Relaxed point defects in SnSi9 (I-4m2)

Each is one defect in a periodic cell, named by the atoms that it adds and removes. Nearby atoms may have rearranged, and its site needn't be the most stable one. Unless it was free, the lattice is the bulk crystal's, which may come from another functional.

One Sn vacancy (Si81Sn8, charge -2, atomic moments summing to 0.8 μB), loosely relaxed in r2SCAN+rVV10:
89
Lattice="11.7413 0 0 0 11.7413 0 5.8706 5.8706 13.9082" pbc="T T T"
Sn 3.887 3.892 0
Sn 3.886 7.855 0.001
Sn 11.74 3.668 0.093
Sn 11.732 8.088 0.09
Si 11.752 1.359 1.524
Si 11.736 5.875 1.531
Si 11.736 10.369 1.545
Si 3.878 1.909 1.604
Si 7.876 1.906 1.604
Si 3.897 5.872 1.598
Si 7.842 5.869 1.596
Si 3.872 9.836 1.605
Si 7.866 9.829 1.605
Si 1.9 1.891 2.91
Si 5.877 1.923 2.886
Si 9.855 1.888 2.91
Si 1.922 5.871 2.909
Si 5.871 5.869 2.905
Si 9.813 5.869 2.912
Si 1.898 9.848 2.915
Si 5.87 9.816 2.888
Si 9.838 9.84 2.917
Si 1.919 3.884 4.228
Si 5.873 3.893 4.233
Si 9.823 3.882 4.227
Si 5.87 7.846 4.234
Si 1.921 7.855 4.228
Si 9.815 7.852 4.234
Si 1.969 11.741 4.329
Si 5.871 11.741 4.28
Si 9.77 11.738 4.326
Si 3.895 3.898 5.563
Si 7.846 3.898 5.566
Si 11.741 3.908 5.622
Si 3.897 7.844 5.568
Si 7.841 7.842 5.571
Si 11.74 7.835 5.62
Si 3.919 11.742 5.636
Si 7.823 11.741 5.637
Si 11.74 11.741 5.664
Si 3.903 5.869 6.902
Si 7.836 5.869 6.906
Si 11.741 5.872 6.954
Si 3.906 9.778 6.953
Si 7.833 9.778 6.955
Si 11.738 9.774 7.003
Si 3.905 13.707 6.953
Si 7.832 13.705 6.952
Si 11.737 13.708 7.002
Si 5.869 5.87 8.243
Si 9.777 5.875 8.288
Si 13.706 5.873 8.285
Si 5.87 9.791 8.272
Si 9.767 9.769 8.341
Si 13.712 9.77 8.337
Si 5.869 13.696 8.27
Si 9.765 13.718 8.342
Si 13.711 13.714 8.337
Si 5.869 7.841 9.579
Si 5.866 11.744 9.627
Si 5.865 15.642 9.582
Si 9.752 7.795 9.68
Si 13.724 7.794 9.677
Si 9.76 11.744 9.674
Si 13.713 11.742 9.673
Si 9.751 15.696 9.679
Si 13.719 15.69 9.672
Si 7.76 7.772 10.998
Si 11.74 7.797 10.998
Si 15.715 7.771 10.991
Si 11.736 11.742 11.002
Si 15.683 11.742 11.019
Si 7.789 11.751 11.021
Si 7.758 15.726 10.998
Si 11.738 15.688 10.996
Si 15.708 15.713 10.988
Si 15.703 9.744 12.303
Si 7.776 9.751 12.303
Si 11.737 9.77 12.311
Si 7.773 13.749 12.306
Si 11.736 13.715 12.309
Si 15.696 13.74 12.3
Si 7.228 5.882 12.384
Si 11.745 5.871 12.376
Si 16.236 5.868 12.362
Sn 9.539 5.873 13.814
Sn 13.957 5.868 13.818
Sn 13.722 9.759 13.906
Sn 13.718 13.722 13.906

One Sn vacancy (Si81Sn8, charge -4), loosely relaxed in r2SCAN+rVV10:
89
Lattice="11.7413 0 0 0 11.7413 0 5.8706 5.8706 13.9082" pbc="T T T"
Sn 3.883 3.888 0
Sn 7.838 7.839 -0.001
Sn 3.876 7.865 0.014
Sn 11.745 3.708 0.122
Sn 11.712 8.105 0.094
Si 11.818 1.28 1.374
Si 11.732 5.911 1.506
Si 3.91 1.898 1.6
Si 7.91 1.895 1.593
Si 3.899 5.869 1.6
Si 7.839 5.855 1.597
Si 7.873 9.809 1.615
Si 3.89 9.856 1.61
Si 11.734 10.341 1.561
Si 9.932 1.866 2.841
Si 1.893 1.882 2.86
Si 5.905 1.927 2.88
Si 1.914 5.87 2.9
Si 5.871 5.865 2.914
Si 9.819 5.862 2.904
Si 1.904 9.825 2.912
Si 5.878 9.807 2.898
Si 9.846 9.795 2.921
Si 1.928 3.864 4.204
Si 5.884 3.888 4.242
Si 9.832 3.854 4.192
Si 1.935 7.848 4.231
Si 9.797 7.829 4.249
Si 5.875 7.839 4.25
Si 1.96 11.741 4.301
Si 5.878 11.743 4.279
Si 9.779 11.73 4.284
Si 3.896 3.899 5.56
Si 7.864 3.9 5.562
Si 11.746 3.908 5.6
Si 3.901 7.833 5.585
Si 7.838 7.825 5.595
Si 11.739 7.832 5.616
Si 3.914 11.743 5.621
Si 7.838 11.741 5.628
Si 11.73 11.736 5.637
Si 3.911 5.861 6.916
Si 7.833 5.86 6.931
Si 3.906 13.705 6.947
Si 11.739 5.87 6.954
Si 3.91 9.783 6.953
Si 7.833 9.778 6.959
Si 11.73 9.78 6.991
Si 7.836 13.708 6.952
Si 11.728 13.705 6.977
Si 5.865 5.862 8.272
Si 9.776 5.879 8.308
Si 13.702 5.872 8.289
Si 5.87 9.789 8.284
Si 9.767 9.769 8.346
Si 13.702 9.773 8.323
Si 5.87 13.71 8.276
Si 9.767 13.737 8.346
Si 13.694 13.712 8.311
Si 5.867 7.835 9.604
Si 5.868 11.752 9.629
Si 5.857 15.65 9.621
Si 9.734 7.802 9.705
Si 13.717 7.807 9.677
Si 13.706 11.749 9.656
Si 9.755 11.757 9.665
Si 9.724 15.706 9.717
Si 13.697 15.672 9.658
Si 7.748 7.767 11.045
Si 11.74 7.788 11.009
Si 15.695 7.779 10.995
Si 11.732 11.744 10.993
Si 15.674 11.75 11.009
Si 7.794 11.779 11.027
Si 11.731 15.694 11.005
Si 15.664 15.719 10.985
Si 7.734 15.804 11.064
Si 16.215 5.866 12.345
Si 7.765 9.782 12.306
Si 11.735 9.773 12.308
Si 15.722 9.763 12.299
Si 11.724 13.712 12.31
Si 15.679 13.745 12.292
Si 7.764 13.783 12.314
Si 11.78 5.866 12.405
Si 7.143 5.949 12.531
Sn 13.975 5.843 13.814
Sn 9.574 5.878 13.786
Sn 13.73 9.75 13.894

One Sn vacancy (Si81Sn8, charge -1, atomic moments summing to 0.4 μB), loosely relaxed in r2SCAN+rVV10:
89
Lattice="11.7413 0 0 0 11.7413 0 5.8706 5.8706 13.9082" pbc="T T T"
Sn 3.892 3.895 0
Sn 7.85 3.893 0.003
Sn 11.745 3.636 0.077
Sn 11.737 8.098 0.075
Si 11.739 5.858 1.544
Si 11.715 1.367 1.627
Si 3.86 1.919 1.61
Si 7.86 1.914 1.61
Si 3.897 5.874 1.596
Si 7.841 5.872 1.598
Si 3.87 9.832 1.601
Si 7.865 9.829 1.605
Si 11.751 10.399 1.592
Si 1.904 1.89 2.941
Si 5.863 1.918 2.89
Si 1.926 5.871 2.911
Si 5.869 5.87 2.904
Si 9.811 5.873 2.914
Si 5.869 9.825 2.889
Si 1.917 9.856 2.935
Si 9.828 9.867 2.93
Si 9.808 1.896 2.955
Si 1.913 3.892 4.24
Si 5.867 3.893 4.231
Si 9.819 3.898 4.246
Si 5.868 7.85 4.224
Si 1.913 7.852 4.231
Si 9.827 7.86 4.229
Si 5.867 11.741 4.286
Si 1.972 11.74 4.355
Si 9.763 11.743 4.358
Si 3.894 3.894 5.564
Si 7.838 3.898 5.568
Si 11.74 3.906 5.634
Si 3.897 7.85 5.56
Si 11.74 7.839 5.625
Si 7.842 7.852 5.558
Si 3.923 11.741 5.647
Si 7.813 11.74 5.648
Si 11.742 11.741 5.685
Si 3.899 5.871 6.89
Si 7.837 5.876 6.89
Si 11.743 5.873 6.953
Si 3.902 9.774 6.955
Si 7.832 9.776 6.954
Si 11.739 9.769 7.016
Si 3.904 13.706 6.954
Si 7.834 13.706 6.953
Si 11.744 13.709 7.018
Si 5.869 5.873 8.223
Si 9.776 5.873 8.274
Si 13.71 5.873 8.28
Si 5.869 9.794 8.262
Si 9.763 9.767 8.341
Si 13.717 9.769 8.346
Si 5.869 13.685 8.259
Si 9.766 13.71 8.34
Si 13.721 13.715 8.351
Si 5.87 15.636 9.55
Si 5.867 7.843 9.555
Si 5.867 11.74 9.621
Si 9.762 7.787 9.667
Si 13.721 7.786 9.676
Si 9.76 11.739 9.676
Si 13.717 11.74 9.682
Si 9.768 15.692 9.661
Si 13.729 15.702 9.676
Si 7.76 7.778 10.967
Si 11.74 7.801 10.996
Si 15.724 7.79 10.974
Si 7.785 11.736 11.017
Si 11.737 11.742 11.002
Si 15.691 11.743 11.019
Si 7.766 15.681 10.951
Si 11.742 15.685 10.993
Si 15.735 15.703 10.977
Si 7.236 5.847 12.28
Si 16.266 5.883 12.317
Si 7.786 9.734 12.298
Si 15.699 9.744 12.306
Si 11.742 9.771 12.311
Si 7.781 13.735 12.297
Si 11.739 13.714 12.308
Si 15.696 13.74 12.301
Si 11.725 5.872 12.363
Sn 9.504 5.879 13.83
Sn 13.964 5.872 13.83
Sn 9.76 13.724 13.904
Sn 13.718 13.722 13.907

One Sn vacancy (Si81Sn8, charge -3, atomic moments summing to 0.5 μB), loosely relaxed in r2SCAN+rVV10:
89
Lattice="11.7413 0 0 0 11.7413 0 5.8706 5.8706 13.9082" pbc="T T T"
Sn 3.89 3.894 0
Sn 7.859 3.882 0
Sn 3.878 7.863 -0.001
Sn 11.755 3.647 0.105
Sn 11.721 8.077 0.102
Si 11.74 5.852 1.511
Si 11.736 10.417 1.506
Si 11.743 1.347 1.551
Si 3.87 1.914 1.61
Si 7.872 1.895 1.603
Si 3.896 5.876 1.596
Si 7.841 5.864 1.598
Si 3.869 9.849 1.6
Si 7.861 9.825 1.607
Si 1.892 1.906 2.917
Si 5.873 1.924 2.886
Si 9.847 1.896 2.917
Si 1.916 5.871 2.902
Si 5.868 5.868 2.907
Si 9.821 5.869 2.905
Si 5.867 9.815 2.887
Si 9.849 9.848 2.895
Si 1.885 9.854 2.896
Si 1.927 3.892 4.235
Si 5.869 3.891 4.241
Si 9.817 3.887 4.227
Si 5.866 7.846 4.235
Si 1.918 7.864 4.212
Si 9.817 7.861 4.22
Si 1.966 11.743 4.319
Si 5.867 11.741 4.279
Si 9.769 11.736 4.318
Si 3.897 3.901 5.577
Si 7.845 3.903 5.57
Si 11.743 3.91 5.62
Si 3.891 7.842 5.568
Si 7.844 7.841 5.565
Si 11.741 7.838 5.611
Si 3.914 11.741 5.633
Si 7.822 11.74 5.635
Si 11.741 11.742 5.655
Si 3.905 5.871 6.911
Si 7.834 5.874 6.911
Si 11.746 5.877 6.953
Si 3.904 9.777 6.954
Si 7.831 9.776 6.952
Si 11.739 9.776 6.994
Si 3.904 13.704 6.956
Si 7.834 13.706 6.953
Si 11.743 13.705 6.997
Si 5.87 5.872 8.252
Si 9.78 5.877 8.288
Si 13.708 5.876 8.294
Si 5.869 9.787 8.275
Si 9.77 9.77 8.33
Si 13.709 9.764 8.337
Si 5.869 13.695 8.272
Si 9.771 13.718 8.338
Si 13.71 13.715 8.343
Si 5.87 7.838 9.589
Si 5.866 11.739 9.628
Si 5.864 15.642 9.59
Si 9.76 7.802 9.674
Si 13.733 7.793 9.694
Si 9.759 11.742 9.667
Si 13.714 11.738 9.672
Si 9.756 15.691 9.681
Si 13.729 15.692 9.683
Si 7.774 7.764 10.992
Si 11.741 7.791 11.004
Si 15.723 7.758 11.01
Si 7.791 11.746 11.021
Si 11.734 11.74 11
Si 15.682 11.739 11.021
Si 7.765 15.72 10.991
Si 11.739 15.696 11.002
Si 15.714 15.722 11.011
Si 7.782 9.743 12.298
Si 15.716 9.741 12.308
Si 11.742 9.769 12.312
Si 7.762 13.744 12.305
Si 11.731 13.715 12.307
Si 15.693 13.735 12.299
Si 7.216 5.874 12.359
Si 11.721 5.874 12.395
Si 16.283 5.867 12.4
Sn 9.517 5.888 13.803
Sn 13.945 5.855 13.806
Sn 13.715 13.718 13.906

One Si vacancy (Si80Sn9, charge +2), loosely relaxed in r2SCAN+rVV10:
89
Lattice="11.7413 0 0 0 11.7413 0 5.8706 5.8706 13.9082" pbc="T T T"
Sn 0.004 7.834 0.012
Sn 3.913 7.82 -0.001
Sn 11.737 3.551 0.09
Sn 11.76 0.462 0.187
Si 3.916 1.943 1.573
Si 7.772 1.948 1.551
Si 11.748 5.727 1.615
Si 3.913 5.854 1.61
Si 7.831 5.859 1.62
Si 3.904 9.776 1.608
Si 7.821 9.773 1.612
Si 11.745 9.923 1.612
Si 2.008 1.92 2.909
Si 5.857 1.966 2.942
Si 1.965 5.843 2.936
Si 5.874 5.876 2.923
Si 9.793 5.866 2.927
Si 1.958 9.787 2.937
Si 5.867 9.784 2.921
Si 9.786 9.788 2.922
Si 9.571 1.949 3.032
Si 1.94 3.87 4.253
Si 5.869 3.917 4.264
Si 9.812 3.924 4.285
Si 1.939 7.813 4.261
Si 5.87 7.826 4.263
Si 9.812 7.822 4.264
Si 1.941 11.734 4.27
Si 5.866 11.738 4.257
Si 9.815 11.711 4.286
Si 3.921 3.894 5.604
Si 7.821 3.904 5.612
Si 11.762 3.893 5.636
Si 3.911 7.828 5.592
Si 7.84 7.834 5.586
Si 11.752 7.829 5.623
Si 3.922 11.762 5.605
Si 7.819 11.765 5.603
Si 11.76 11.755 5.647
Si 3.908 5.865 6.926
Si 7.843 5.876 6.933
Si 3.908 9.784 6.926
Si 7.845 9.782 6.93
Si 11.748 5.862 6.954
Si 11.749 9.781 6.965
Si 3.914 13.697 6.957
Si 7.832 13.699 6.958
Si 11.742 13.697 7.008
Si 5.879 5.865 8.262
Si 9.795 5.865 8.288
Si 13.715 5.865 8.29
Si 5.88 9.799 8.256
Si 9.789 9.794 8.289
Si 13.717 9.791 8.292
Si 5.879 13.705 8.293
Si 9.768 13.703 8.33
Si 13.728 13.703 8.331
Si 5.873 7.828 9.592
Si 9.792 7.825 9.611
Si 13.698 7.822 9.615
Si 5.873 11.736 9.617
Si 5.869 15.661 9.625
Si 9.767 11.727 9.654
Si 13.715 11.728 9.653
Si 9.761 15.671 9.66
Si 13.716 15.671 9.658
Si 7.839 7.832 10.945
Si 15.667 7.834 10.947
Si 11.752 7.826 10.959
Si 7.8 11.736 10.996
Si 11.746 11.745 10.966
Si 15.69 11.743 10.99
Si 11.745 15.646 10.971
Si 7.794 15.681 11.013
Si 15.695 15.687 11.012
Si 7.776 5.922 12.326
Si 11.732 5.861 12.262
Si 15.705 5.922 12.332
Si 7.797 9.747 12.303
Si 11.738 9.783 12.266
Si 15.683 9.759 12.294
Si 7.818 13.697 12.297
Si 11.736 13.689 12.294
Si 15.662 13.702 12.297
Sn 9.797 9.788 13.887
Sn 13.703 9.81 13.878
Sn 13.704 13.691 13.902
Sn 9.795 17.595 13.888
Sn 13.699 17.585 13.881

One Si vacancy (Si80Sn9, charge -2), loosely relaxed in r2SCAN+rVV10:
89
Lattice="11.7413 0 0 0 11.7413 0 5.8706 5.8706 13.9082" pbc="T T T"
Sn 3.893 3.932 0.005
Sn 3.826 8.303 0.055
Sn 3.969 11.271 0.1
Si 3.899 1.785 1.568
Si 7.803 1.965 1.577
Si 11.734 1.954 1.577
Si 7.797 5.913 1.578
Si 11.727 5.9 1.577
Si 3.886 6.073 1.563
Si 7.751 9.819 1.657
Si 11.783 9.793 1.658
Si 2.158 9.757 2.746
Si 5.637 9.877 2.742
Si 1.951 1.916 2.91
Si 5.844 1.949 2.911
Si 9.769 1.964 2.895
Si 1.942 5.921 2.911
Si 9.763 5.898 2.896
Si 5.835 5.953 2.905
Si 9.769 9.802 2.878
Si 1.956 3.918 4.213
Si 5.83 3.948 4.211
Si 9.765 3.931 4.228
Si 1.925 7.901 4.224
Si 9.757 7.86 4.243
Si 5.831 7.957 4.185
Si 1.951 11.658 4.204
Si 5.866 11.713 4.235
Si 9.77 11.746 4.245
Si 3.893 3.937 5.581
Si 7.796 3.94 5.56
Si 11.731 3.931 5.564
Si 3.89 7.863 5.559
Si 7.779 7.869 5.555
Si 11.722 7.851 5.574
Si 11.743 11.742 5.565
Si 3.898 11.753 5.569
Si 7.809 11.758 5.583
Si 3.892 5.911 6.906
Si 7.798 5.904 6.898
Si 11.722 5.893 6.909
Si 3.893 9.8 6.933
Si 7.809 9.804 6.929
Si 11.719 9.799 6.929
Si 3.895 13.706 6.912
Si 7.808 13.722 6.91
Si 11.731 13.706 6.904
Si 9.759 5.886 8.247
Si 9.769 13.723 8.249
Si 5.847 5.896 8.252
Si 13.679 5.895 8.254
Si 5.855 9.796 8.279
Si 9.765 9.799 8.27
Si 13.673 9.805 8.28
Si 5.852 13.714 8.256
Si 13.682 13.717 8.256
Si 5.865 7.834 9.628
Si 9.765 7.838 9.607
Si 13.671 7.842 9.619
Si 5.851 11.761 9.613
Si 9.76 11.763 9.599
Si 13.663 11.769 9.62
Si 5.842 15.679 9.584
Si 9.76 15.675 9.595
Si 13.684 15.677 9.588
Si 7.789 15.673 10.927
Si 11.735 15.681 10.927
Si 15.635 15.677 10.939
Si 7.832 7.808 10.986
Si 11.709 7.837 10.97
Si 15.637 7.841 10.956
Si 7.811 11.763 10.955
Si 11.697 11.792 10.971
Si 15.629 11.771 10.956
Si 7.889 5.836 12.319
Si 11.703 5.871 12.283
Si 15.656 5.885 12.275
Si 7.819 9.793 12.268
Si 11.709 9.812 12.269
Si 15.634 9.806 12.27
Si 7.813 13.728 12.261
Si 15.613 13.728 12.279
Si 11.65 13.757 12.296
Sn 13.69 5.86 13.881
Sn 13.673 9.81 13.886
Sn 17.599 9.799 13.885
Sn 17.585 13.75 13.882
Sn 13.641 13.766 13.888
Sn 5.883 17.584 13.888

One Si vacancy (Si80Sn9, charge -4), loosely relaxed in r2SCAN+rVV10:
89
Lattice="11.7413 0 0 0 11.7413 0 5.8706 5.8706 13.9082" pbc="T T T"
Sn 3.926 3.964 0.044
Sn 7.825 3.956 0.038
Sn 7.821 11.681 0.042
Sn 3.916 7.83 0.069
Sn 7.829 7.825 0.073
Sn 3.925 11.684 0.051
Si 7.813 1.948 1.606
Si 3.936 1.954 1.608
Si 11.746 1.953 1.608
Si 11.743 5.871 1.629
Si 11.741 9.775 1.628
Si 4.027 5.888 1.729
Si 7.721 5.875 1.726
Si 4.031 9.761 1.737
Si 7.711 9.762 1.738
Si 1.97 1.952 2.928
Si 9.779 1.952 2.927
Si 1.982 5.894 2.93
Si 9.762 5.893 2.927
Si 1.981 9.755 2.927
Si 9.761 9.755 2.928
Si 5.875 1.949 2.975
Si 5.883 6.274 3.262
Si 5.875 9.347 3.284
Si 5.875 4.017 4.198
Si 5.875 11.619 4.201
Si 1.974 3.922 4.265
Si 9.777 3.922 4.265
Si 2.034 7.826 4.327
Si 9.706 7.825 4.324
Si 1.975 11.724 4.267
Si 9.777 11.726 4.266
Si 4.218 7.836 5.343
Si 7.518 7.826 5.336
Si 3.945 3.935 5.598
Si 7.804 3.933 5.597
Si 11.746 3.919 5.599
Si 11.74 7.826 5.567
Si 3.946 11.714 5.602
Si 7.803 11.714 5.598
Si 11.746 11.733 5.6
Si 11.742 5.885 6.942
Si 3.928 5.958 6.86
Si 7.819 5.955 6.858
Si 3.92 9.697 6.87
Si 7.819 9.694 6.86
Si 11.74 9.768 6.945
Si 3.92 13.696 6.92
Si 7.827 13.695 6.918
Si 11.744 13.698 6.94
Si 5.875 5.879 8.236
Si 5.873 9.779 8.24
Si 9.756 5.874 8.25
Si 13.728 5.877 8.251
Si 9.754 9.777 8.256
Si 13.722 9.776 8.261
Si 5.874 13.7 8.277
Si 9.778 13.697 8.28
Si 13.709 13.698 8.28
Si 5.871 7.827 9.605
Si 9.783 7.824 9.614
Si 13.693 7.825 9.619
Si 5.871 11.73 9.609
Si 9.788 11.732 9.618
Si 13.694 11.733 9.62
Si 5.871 15.671 9.607
Si 9.787 15.664 9.616
Si 13.697 15.666 9.617
Si 7.826 7.825 10.967
Si 11.736 7.822 10.975
Si 15.657 7.826 10.964
Si 7.828 11.743 10.966
Si 15.654 11.743 10.968
Si 11.741 11.751 10.982
Si 11.741 15.647 10.98
Si 7.827 15.653 10.965
Si 15.656 15.655 10.967
Si 7.85 5.865 12.3
Si 11.739 5.865 12.307
Si 15.638 5.871 12.298
Si 7.85 9.786 12.298
Si 11.743 9.783 12.303
Si 15.641 9.785 12.295
Si 7.853 13.699 12.303
Si 11.741 13.699 12.331
Si 15.631 13.699 12.307
Sn 5.876 9.793 13.902
Sn 5.876 13.695 13.902
Sn 5.874 17.597 13.902

One Si vacancy (Si80Sn9, charge +1, atomic moments summing to 0.4 μB), loosely relaxed in r2SCAN+rVV10:
89
Lattice="11.7413 0 0 0 11.7413 0 5.8706 5.8706 13.9082" pbc="T T T"
Sn 3.911 7.819 0
Sn 7.831 7.825 0.002
Sn 11.742 7.838 0.017
Sn 11.744 3.55 0.069
Sn 11.781 0.491 0.198
Si 3.925 1.937 1.585
Si 7.816 1.951 1.593
Si 11.74 5.721 1.611
Si 3.911 5.85 1.609
Si 7.833 5.86 1.613
Si 3.905 9.78 1.606
Si 7.826 9.782 1.614
Si 11.738 9.936 1.612
Si 1.985 1.91 2.884
Si 9.754 1.946 2.942
Si 5.884 1.961 2.937
Si 1.957 5.838 2.932
Si 5.874 5.871 2.923
Si 9.792 5.852 2.937
Si 1.954 9.788 2.934
Si 5.868 9.786 2.923
Si 9.787 9.802 2.936
Si 1.926 3.859 4.245
Si 5.867 3.912 4.266
Si 9.79 3.898 4.28
Si 1.935 7.81 4.258
Si 5.868 7.825 4.262
Si 9.808 7.823 4.261
Si 1.931 11.736 4.268
Si 5.863 11.741 4.264
Si 9.787 11.738 4.29
Si 3.911 3.889 5.595
Si 7.826 3.904 5.613
Si 11.746 3.898 5.629
Si 3.906 7.827 5.59
Si 7.837 7.831 5.589
Si 11.746 7.828 5.623
Si 3.914 11.762 5.601
Si 7.82 11.756 5.614
Si 11.745 11.752 5.641
Si 3.902 5.861 6.923
Si 7.835 5.872 6.934
Si 3.902 9.785 6.925
Si 7.835 9.782 6.934
Si 11.744 5.861 6.954
Si 11.743 9.783 6.964
Si 3.906 13.696 6.958
Si 7.824 13.698 6.96
Si 11.74 13.699 7
Si 5.873 5.866 8.264
Si 9.789 5.867 8.288
Si 13.711 5.866 8.289
Si 5.872 9.794 8.261
Si 9.784 9.791 8.29
Si 13.712 9.79 8.293
Si 5.873 13.705 8.295
Si 9.769 13.702 8.327
Si 13.721 13.704 8.331
Si 5.866 7.828 9.595
Si 9.792 7.825 9.613
Si 13.699 7.822 9.618
Si 5.868 11.736 9.619
Si 5.868 15.663 9.627
Si 9.769 11.728 9.653
Si 13.712 11.729 9.654
Si 9.765 15.67 9.657
Si 13.717 15.673 9.66
Si 7.84 7.827 10.942
Si 11.751 7.828 10.96
Si 15.665 7.832 10.956
Si 7.804 11.736 10.992
Si 11.745 11.743 10.974
Si 15.687 11.745 10.994
Si 7.8 15.68 11.008
Si 11.747 15.65 10.974
Si 15.696 15.692 11.017
Si 7.769 5.916 12.323
Si 11.746 5.865 12.27
Si 15.712 5.925 12.345
Si 7.796 9.749 12.294
Si 11.742 9.78 12.276
Si 15.673 9.763 12.294
Si 7.816 13.698 12.297
Si 11.739 13.692 12.297
Si 15.66 13.706 12.3
Sn 9.796 5.858 13.881
Sn 13.706 5.865 13.897
Sn 9.791 9.778 13.888
Sn 13.705 9.787 13.895

One Si vacancy (Si80Sn9, charge -1, atomic moments summing to 0.4 μB), relaxed in r2SCAN+rVV10:
89
Lattice="11.7413 0 0 0 11.7413 0 5.8706 5.8706 13.9082" pbc="T T T"
Sn 3.892 3.932 0.007
Sn 3.906 8.293 0.015
Sn 3.904 11.294 0.04
Si 3.889 1.774 1.559
Si 7.798 1.956 1.577
Si 11.731 1.957 1.579
Si 7.798 5.908 1.577
Si 11.729 5.91 1.578
Si 3.889 6.082 1.555
Si 7.758 9.804 1.612
Si 11.806 9.805 1.635
Si 2.134 9.805 2.832
Si 1.948 1.926 2.91
Si 5.834 1.939 2.9
Si 9.765 1.966 2.892
Si 1.947 5.936 2.908
Si 5.834 5.929 2.898
Si 9.764 5.9 2.893
Si 5.729 9.812 2.852
Si 9.781 9.805 2.873
Si 1.959 3.931 4.206
Si 5.824 3.933 4.207
Si 9.763 3.933 4.226
Si 1.925 7.905 4.236
Si 5.837 7.888 4.235
Si 9.762 7.862 4.236
Si 1.926 11.699 4.241
Si 5.841 11.722 4.244
Si 9.764 11.748 4.238
Si 3.891 3.933 5.581
Si 7.792 3.935 5.554
Si 11.732 3.934 5.558
Si 3.884 7.854 5.578
Si 7.8 7.857 5.571
Si 11.719 7.851 5.581
Si 3.884 11.757 5.583
Si 7.804 11.758 5.577
Si 11.721 11.76 5.583
Si 3.893 5.902 6.914
Si 7.802 5.891 6.906
Si 11.719 5.89 6.912
Si 3.892 9.802 6.935
Si 7.806 9.805 6.923
Si 11.714 9.804 6.926
Si 3.893 13.708 6.919
Si 7.804 13.722 6.91
Si 11.72 13.722 6.914
Si 5.849 5.893 8.256
Si 9.761 5.878 8.254
Si 13.679 5.892 8.255
Si 5.856 9.803 8.279
Si 9.761 9.802 8.265
Si 13.671 9.803 8.276
Si 5.85 13.716 8.258
Si 9.762 13.73 8.255
Si 13.678 13.717 8.258
Si 5.86 7.839 9.62
Si 9.759 7.84 9.597
Si 13.666 7.84 9.616
Si 5.858 11.766 9.618
Si 9.76 11.765 9.595
Si 13.669 11.765 9.613
Si 5.842 15.676 9.588
Si 9.757 15.674 9.606
Si 13.686 15.676 9.586
Si 7.785 15.676 10.929
Si 11.742 15.676 10.921
Si 15.635 15.677 10.942
Si 7.827 7.831 10.97
Si 11.7 7.835 10.962
Si 15.634 7.843 10.951
Si 7.824 11.772 10.962
Si 11.703 11.77 10.955
Si 15.633 11.769 10.953
Si 7.848 5.859 12.284
Si 11.681 5.865 12.27
Si 15.641 5.887 12.272
Si 7.818 9.802 12.272
Si 11.705 9.804 12.269
Si 15.634 9.805 12.27
Si 7.842 13.741 12.273
Si 11.688 13.738 12.259
Si 15.637 13.725 12.276
Sn 13.666 5.864 13.868
Sn 13.67 9.804 13.885
Sn 17.597 9.805 13.887
Sn 13.66 13.744 13.869
Sn 5.87 13.755 13.881
Sn 5.871 17.597 13.882

One Si vacancy (Si80Sn9, charge -3, atomic moments summing to 0.4 μB), loosely relaxed in r2SCAN+rVV10:
89
Lattice="11.7413 0 0 0 11.7413 0 5.8706 5.8706 13.9082" pbc="T T T"
Sn 3.919 3.95 0.043
Sn 7.826 3.938 0.028
Sn 3.923 7.824 0.071
Sn 7.822 7.827 0.067
Sn 3.932 11.662 0.067
Sn 7.813 11.67 0.055
Si 3.927 1.94 1.61
Si 7.821 1.94 1.61
Si 11.747 1.951 1.612
Si 11.755 5.865 1.618
Si 11.752 9.784 1.616
Si 4.023 5.875 1.72
Si 7.747 5.861 1.701
Si 4.038 9.732 1.768
Si 7.717 9.744 1.758
Si 1.968 1.951 2.936
Si 9.784 1.952 2.933
Si 1.985 5.891 2.928
Si 9.781 5.889 2.914
Si 1.977 9.758 2.931
Si 9.781 9.762 2.919
Si 5.873 1.925 2.954
Si 5.902 6.123 3.23
Si 5.887 9.433 3.343
Si 5.876 3.939 4.218
Si 1.972 3.924 4.266
Si 9.778 3.925 4.261
Si 1.99 7.828 4.313
Si 9.755 7.828 4.294
Si 1.973 11.725 4.273
Si 5.875 11.662 4.25
Si 9.779 11.726 4.268
Si 4.138 7.874 5.334
Si 7.596 7.861 5.297
Si 3.94 3.934 5.6
Si 7.809 3.928 5.598
Si 11.743 3.918 5.596
Si 11.739 7.826 5.584
Si 3.934 11.735 5.622
Si 7.815 11.736 5.616
Si 11.744 11.737 5.603
Si 3.931 5.968 6.84
Si 7.8 5.966 6.825
Si 11.74 5.881 6.94
Si 3.909 9.716 6.879
Si 7.817 9.707 6.856
Si 11.738 9.773 6.944
Si 3.913 13.71 6.935
Si 7.833 13.707 6.936
Si 11.743 13.7 6.943
Si 5.87 5.886 8.221
Si 9.745 5.886 8.231
Si 13.73 5.883 8.242
Si 5.871 9.778 8.238
Si 9.757 9.776 8.255
Si 13.713 9.782 8.268
Si 5.873 13.705 8.282
Si 9.783 13.703 8.288
Si 13.702 13.703 8.289
Si 5.871 7.825 9.604
Si 9.781 7.824 9.609
Si 13.691 7.825 9.616
Si 5.87 11.731 9.609
Si 9.782 11.732 9.618
Si 13.69 11.737 9.627
Si 5.871 15.679 9.604
Si 9.778 15.677 9.609
Si 13.697 15.674 9.616
Si 7.831 7.82 10.967
Si 11.734 7.822 10.974
Si 15.652 7.822 10.962
Si 7.826 11.745 10.97
Si 11.735 11.748 10.985
Si 15.653 11.744 10.969
Si 7.826 15.656 10.966
Si 11.735 15.66 10.972
Si 15.655 15.657 10.965
Si 7.857 5.862 12.307
Si 11.737 5.866 12.314
Si 15.63 5.866 12.303
Si 7.847 9.783 12.293
Si 11.736 9.78 12.304
Si 15.643 9.78 12.289
Si 7.853 13.701 12.306
Si 11.739 13.706 12.321
Si 15.628 13.702 12.306
Sn 5.876 9.786 13.898
Sn 5.873 13.695 13.902
Sn 5.874 17.603 13.896
